Relaxed structures from a DFT study of Ni on Cu's site in Cu (Fm-3m)

They can include metastable forms and reference structures, such as a clean host or a free molecule. Learned potentials proposed many of the starting structures, and made any amorphous part.

A periodic cell (Cu215Ni), relaxed in r2SCAN:
216
Lattice="0 10.7276 10.7276 10.7276 0 10.7276 10.7276 10.7276 0" pbc="T T T"
Ni 0 0 0
Cu 1.779 1.779 0
Cu 3.573 3.573 0
Cu 5.364 5.364 0
Cu 7.155 7.155 0
Cu 8.949 8.949 0
Cu 1.779 0 1.779
Cu 0 1.779 1.779
Cu 3.574 1.786 1.786
Cu 1.786 3.574 1.786
Cu 5.363 3.575 1.788
Cu 3.575 5.363 1.788
Cu 7.152 5.364 1.788
Cu 5.364 7.152 1.788
Cu 8.941 7.154 1.786
Cu 7.154 8.941 1.786
Cu 10.728 8.949 1.779
Cu 8.949 10.728 1.779
Cu 3.573 0 3.573
Cu 1.786 1.786 3.574
Cu 5.363 1.788 3.575
Cu 0 3.573 3.573
Cu 3.575 3.575 3.575
Cu 7.152 3.576 3.576
Cu 1.788 5.363 3.575
Cu 5.364 5.364 3.576
Cu 8.94 5.364 3.575
Cu 3.576 7.152 3.576
Cu 7.153 7.153 3.575
Cu 10.728 7.155 3.573
Cu 5.364 8.94 3.575
Cu 8.941 8.941 3.574
Cu 12.514 8.941 3.574
Cu 7.155 10.728 3.573
Cu 10.728 10.728 3.576
Cu 8.941 12.514 3.574
Cu 5.364 0 5.364
Cu 3.575 1.788 5.363
Cu 7.152 1.788 5.364
Cu 1.788 3.575 5.363
Cu 5.364 3.576 5.364
Cu 8.94 3.575 5.364
Cu 0 5.364 5.364
Cu 3.576 5.364 5.364
Cu 7.152 5.364 5.364
Cu 10.728 5.364 5.364
Cu 1.788 7.152 5.364
Cu 5.364 7.152 5.364
Cu 8.94 7.152 5.363
Cu 12.515 7.152 5.363
Cu 3.575 8.94 5.364
Cu 7.152 8.94 5.363
Cu 10.728 8.94 5.364
Cu 14.303 8.94 5.363
Cu 5.364 10.728 5.364
Cu 8.94 10.728 5.364
Cu 12.515 10.728 5.364
Cu 7.152 12.515 5.363
Cu 10.728 12.515 5.364
Cu 8.94 14.303 5.363
Cu 7.155 0 7.155
Cu 5.364 1.788 7.152
Cu 8.941 1.786 7.154
Cu 3.576 3.576 7.152
Cu 7.153 3.575 7.153
Cu 10.728 3.573 7.155
Cu 1.788 5.364 7.152
Cu 5.364 5.364 7.152
Cu 8.94 5.363 7.152
Cu 12.515 5.363 7.152
Cu 0 7.155 7.155
Cu 3.575 7.153 7.153
Cu 7.152 7.152 7.152
Cu 10.728 7.152 7.152
Cu 14.303 7.152 7.152
Cu 1.786 8.941 7.154
Cu 5.363 8.94 7.152
Cu 8.94 8.94 7.152
Cu 12.515 8.94 7.152
Cu 16.092 8.94 7.152
Cu 3.573 10.728 7.155
Cu 7.152 10.728 7.152
Cu 10.728 10.728 7.152
Cu 14.304 10.728 7.152
Cu 5.363 12.515 7.152
Cu 8.94 12.515 7.152
Cu 12.515 12.515 7.152
Cu 7.152 14.303 7.152
Cu 10.728 14.304 7.152
Cu 8.94 16.092 7.152
Cu 8.949 0 8.949
Cu 7.154 1.786 8.941
Cu 10.728 1.779 8.949
Cu 5.364 3.575 8.94
Cu 8.941 3.574 8.941
Cu 12.514 3.574 8.941
Cu 3.575 5.364 8.94
Cu 7.152 5.363 8.94
Cu 10.728 5.364 8.94
Cu 14.303 5.363 8.94
Cu 1.786 7.154 8.941
Cu 5.363 7.152 8.94
Cu 8.94 7.152 8.94
Cu 12.515 7.152 8.94
Cu 16.092 7.152 8.94
Cu 0 8.949 8.949
Cu 3.574 8.941 8.941
Cu 7.152 8.94 8.94
Cu 10.728 8.94 8.94
Cu 14.303 8.94 8.94
Cu 17.881 8.941 8.941
Cu 1.779 10.728 8.949
Cu 5.364 10.728 8.94
Cu 8.94 10.728 8.94
Cu 12.516 10.728 8.94
Cu 16.092 10.728 8.94
Cu 3.574 12.514 8.941
Cu 7.152 12.515 8.94
Cu 10.728 12.516 8.94
Cu 14.303 12.515 8.94
Cu 5.363 14.303 8.94
Cu 8.94 14.303 8.94
Cu 12.515 14.303 8.94
Cu 7.152 16.092 8.94
Cu 10.728 16.092 8.94
Cu 8.941 17.881 8.941
Cu 8.949 1.779 10.728
Cu 7.155 3.573 10.728
Cu 10.728 3.576 10.728
Cu 5.364 5.364 10.728
Cu 8.94 5.364 10.728
Cu 12.515 5.364 10.728
Cu 3.573 7.155 10.728
Cu 7.152 7.152 10.728
Cu 10.728 7.152 10.728
Cu 14.304 7.152 10.728
Cu 1.779 8.949 10.728
Cu 5.364 8.94 10.728
Cu 8.94 8.94 10.728
Cu 12.516 8.94 10.728
Cu 16.092 8.94 10.728
Cu 3.576 10.728 10.728
Cu 7.152 10.728 10.728
Cu 10.728 10.728 10.728
Cu 14.303 10.728 10.728
Cu 17.879 10.728 10.728
Cu 5.364 12.515 10.728
Cu 8.94 12.516 10.728
Cu 12.516 12.516 10.728
Cu 16.092 12.515 10.728
Cu 7.152 14.304 10.728
Cu 10.728 14.303 10.728
Cu 14.304 14.304 10.728
Cu 8.94 16.092 10.728
Cu 12.515 16.092 10.728
Cu 10.728 17.879 10.728
Cu 8.941 3.574 12.514
Cu 7.152 5.363 12.515
Cu 10.728 5.364 12.515
Cu 5.363 7.152 12.515
Cu 8.94 7.152 12.515
Cu 12.515 7.152 12.515
Cu 3.574 8.941 12.514
Cu 7.152 8.94 12.515
Cu 10.728 8.94 12.516
Cu 14.303 8.94 12.515
Cu 5.364 10.728 12.515
Cu 8.94 10.728 12.516
Cu 12.516 10.728 12.516
Cu 16.092 10.728 12.515
Cu 7.152 12.515 12.515
Cu 10.728 12.516 12.516
Cu 14.303 12.515 12.515
Cu 17.881 12.514 12.514
Cu 8.94 14.303 12.515
Cu 12.515 14.303 12.515
Cu 16.092 14.303 12.515
Cu 10.728 16.092 12.515
Cu 14.303 16.092 12.515
Cu 12.514 17.881 12.514
Cu 8.94 5.363 14.303
Cu 7.152 7.152 14.303
Cu 10.728 7.152 14.304
Cu 5.363 8.94 14.303
Cu 8.94 8.94 14.303
Cu 12.515 8.94 14.303
Cu 7.152 10.728 14.304
Cu 10.728 10.728 14.303
Cu 14.304 10.728 14.304
Cu 8.94 12.515 14.303
Cu 12.515 12.515 14.303
Cu 16.092 12.515 14.303
Cu 10.728 14.304 14.304
Cu 14.303 14.303 14.303
Cu 17.88 14.303 14.303
Cu 12.515 16.092 14.303
Cu 16.091 16.091 14.303
Cu 14.303 17.88 14.303
Cu 8.94 7.152 16.092
Cu 7.152 8.94 16.092
Cu 10.728 8.94 16.092
Cu 8.94 10.728 16.092
Cu 12.515 10.728 16.092
Cu 10.728 12.515 16.092
Cu 14.303 12.515 16.092
Cu 12.515 14.303 16.092
Cu 16.091 14.303 16.091
Cu 14.303 16.091 16.091
Cu 17.88 16.091 16.091
Cu 16.091 17.88 16.091
Cu 8.941 8.941 17.881
Cu 10.728 10.728 17.879
Cu 12.514 12.514 17.881
Cu 14.303 14.303 17.88
Cu 16.091 16.091 17.88
Cu 17.88 17.88 17.88
